Relaxed structures: Sr3Mg2As4

In Sr3Mg2As4, every As atom was replaced by P, Sb or Bi. Each began in the structure of Sr3Mg2As4, and the atoms and the lattice relaxed within its symmetry.

Sr3Mg2P4 (C2/m), relaxed in PBEsol (VASP):
{"group": "C2/m", "cell": {"a": 15.844, "b": 4.297, "c": 6.787, "beta": 111.67}, "sites": [["Mg", "4i", 0.1741, 0.5, 0.9784], ["P", "4i", 0.0091, 0.5, 0.6733], ["P", "4i", 0.2077, 0, 0.1973], ["Sr", "2a", 0, 0, 0], ["Sr", "4i", 0.14, 0, 0.5625]]}

Sr3Mg2Sb4 (C2/m), relaxed in PBEsol (VASP):
{"group": "C2/m", "cell": {"a": 17.049, "b": 4.677, "c": 7.538, "beta": 111.81}, "sites": [["Mg", "4i", 0.1749, 0.5, 0.9807], ["Sb", "4i", 0.0029, 0.5, 0.6928], ["Sb", "4i", 0.2093, 0, 0.2153], ["Sr", "2a", 0, 0, 0], ["Sr", "4i", 0.139, 0, 0.5744]]}

Sr3Mg2Bi4 (C2/m), relaxed in PBEsol (VASP):
{"group": "C2/m", "cell": {"a": 17.159, "b": 4.787, "c": 7.675, "beta": 111.42}, "sites": [["Bi", "4i", 0.0022, 0.5, 0.3023], ["Bi", "4i", 0.21, 0, 0.2227], ["Mg", "4i", 0.1737, 0.5, 0.9822], ["Sr", "2a", 0, 0, 0], ["Sr", "4i", 0.1367, 0, 0.5833]]}

Sr3Mg2P4 (C2/m), held on the lattice of Sr3Mg2As4, relaxed in r2SCAN (VASP):
{"group": "C2/m", "cell": {"a": 16.38, "b": 4.436, "c": 7.105, "beta": 111.98}, "sites": [["Mg", "4i", 0.1765, 0.5, 0.9743], ["P", "4i", 0.012, 0.5, 0.6705], ["P", "4i", 0.2056, 0, 0.1863], ["Sr", "2a", 0, 0, 0], ["Sr", "4i", 0.1387, 0, 0.5564]]}

Sr3Mg2P4 (C2/m), held on the lattice of Sr3Mg2As4, relaxed in PBEsol (VASP):
{"group": "C2/m", "cell": {"a": 16.193, "b": 4.401, "c": 7.04, "beta": 111.65}, "sites": [["Mg", "4i", 0.1756, 0.5, 0.9756], ["P", "4i", 0.0105, 0.5, 0.6706], ["P", "4i", 0.206, 0, 0.1912], ["Sr", "2a", 0, 0, 0], ["Sr", "4i", 0.1391, 0, 0.5584]]}
